Relaxed crystal structures

TbGaI (P-3m1), relaxed in vdW-DF3-opt2:
{"group": "P-3m1", "cell": {"a": 4.168, "c": 11.328}, "sites": [["Tb", "2c", 0, 0, 0.1771], ["Ga", "2d", "1/3", "2/3", 0.0302], ["I", "2d", "1/3", "2/3", 0.6471]]}

LaSiI (P-3m1), relaxed in vdW-DF3-opt2:
{"group": "P-3m1", "cell": {"a": 4.196, "c": 11.792}, "sites": [["La", "2c", 0, 0, 0.1745], ["Si", "2d", "1/3", "2/3", 0.0053], ["I", "2d", "1/3", "2/3", 0.6411]]}

YGaI (P-3m1), relaxed in vdW-DF3-opt2:
{"group": "P-3m1", "cell": {"a": 4.167, "c": 11.291}, "sites": [["Y", "2c", 0, 0, 0.1783], ["Ga", "2d", "1/3", "2/3", 0.0306], ["I", "2d", "1/3", "2/3", 0.6464]]}

YGaCl (P-3m1), relaxed in vdW-DF3-opt2:
{"group": "P-3m1", "cell": {"a": 4.05, "c": 10.077}, "sites": [["Y", "2c", 0, 0, 0.2037], ["Ga", "2d", "1/3", "2/3", 0.0356], ["Cl", "2d", "1/3", "2/3", 0.6415]]}

Ba2N (R-3m), relaxed in vdW-DF3-opt2:
{"group": "R-3m", "cell": {"a": 3.956, "c": 22.375}, "sites": [["Ba", "6c", 0, 0, 0.2667], ["N", "3a", 0, 0, 0]]}

BaCaN (P-3m1), relaxed in vdW-DF3-opt2:
{"group": "P-3m1", "cell": {"a": 3.741, "c": 13.825}, "sites": [["N", "2c", 0, 0, 0.2247], ["Ca", "2d", "1/3", "2/3", 0.1346], ["Ba", "2d", "1/3", "2/3", 0.665]]}

Cs2F (P-3m1), relaxed in vdW-DF3-opt2:
{"group": "P-3m1", "cell": {"a": 4.474, "c": 7.981}, "sites": [["Cs", "2d", "1/3", "2/3", 0.2055], ["F", "1a", 0, 0, 0]]}

CsRbF (P-3m1), relaxed in vdW-DF3-opt2:
{"group": "P-3m1", "cell": {"a": 4.345, "c": 15.467}, "sites": [["F", "2c", 0, 0, 0.2398], ["Rb", "2d", "1/3", "2/3", 0.1361], ["Cs", "2d", "1/3", "2/3", 0.6553]]}
